Relaxed crystal structures

KCeSe4 (P4/nbm), relaxed in r2SCAN:
{"group": "P4/nbm", "origin": 2, "cell": {"a": 6.408, "c": 8.363}, "sites": [["K", "2a", 0.25, 0.25, 0], ["Ce", "2b", 0.25, 0.25, 0.5], ["Se", "8m", 0.1176, 0.8824, 0.2853]]}

RbCeSe4 (P4/nbm), relaxed in r2SCAN:
{"group": "P4/nbm", "origin": 2, "cell": {"a": 6.436, "c": 8.687}, "sites": [["Rb", "2a", 0.25, 0.25, 0], ["Ce", "2b", 0.25, 0.25, 0.5], ["Se", "8m", 0.1181, 0.8819, 0.2947]]}

SrEuSe4 (P4/nbm), relaxed in r2SCAN:
{"group": "P4/nbm", "origin": 2, "cell": {"a": 6.416, "c": 7.868}, "sites": [["Sr", "2a", 0.25, 0.25, 0], ["Eu", "2b", 0.25, 0.25, 0.5], ["Se", "8m", 0.1163, 0.8837, 0.2574]]}

BaSrS4 (P4/nbm), relaxed in r2SCAN:
{"group": "P4/nbm", "origin": 2, "cell": {"a": 6.239, "c": 7.962}, "sites": [["Ba", "2a", 0.25, 0.25, 0], ["Sr", "2b", 0.25, 0.25, 0.5], ["S", "8m", 0.1303, 0.8697, 0.2637]]}

VCrSb4 (P4/nbm), relaxed in r2SCAN:
{"group": "P4/nbm", "origin": 2, "cell": {"a": 6.612, "c": 5.845}, "sites": [["V", "2a", 0.25, 0.25, 0], ["Cr", "2b", 0.25, 0.25, 0.5], ["Sb", "8m", 0.0936, 0.9064, 0.2315]]}

TiMnSn4 (P4/nbm), relaxed in r2SCAN:
{"group": "P4/nbm", "origin": 2, "cell": {"a": 6.82, "c": 5.563}, "sites": [["Mn", "2a", 0.25, 0.25, 0], ["Ti", "2b", 0.25, 0.25, 0.5], ["Sn", "8m", 0.0896, 0.9104, 0.2439]]}

MnFeGe4 (P4/nbm), relaxed in r2SCAN:
{"group": "P4/nbm", "origin": 2, "cell": {"a": 5.944, "c": 5.052}, "sites": [["Mn", "2a", 0.25, 0.25, 0], ["Fe", "2b", 0.25, 0.25, 0.5], ["Ge", "8m", 0.0946, 0.9054, 0.271]]}

MnCoSn4 (P4/nbm), relaxed in r2SCAN:
{"group": "P4/nbm", "origin": 2, "cell": {"a": 6.658, "c": 5.416}, "sites": [["Mn", "2a", 0.25, 0.25, 0], ["Co", "2b", 0.25, 0.25, 0.5], ["Sn", "8m", 0.0886, 0.9114, 0.2609]]}

CrMnSn4 (P4/nbm), relaxed in r2SCAN:
{"group": "P4/nbm", "origin": 2, "cell": {"a": 6.741, "c": 5.65}, "sites": [["Mn", "2a", 0.25, 0.25, 0], ["Cr", "2b", 0.25, 0.25, 0.5], ["Sn", "8m", 0.087, 0.913, 0.2497]]}
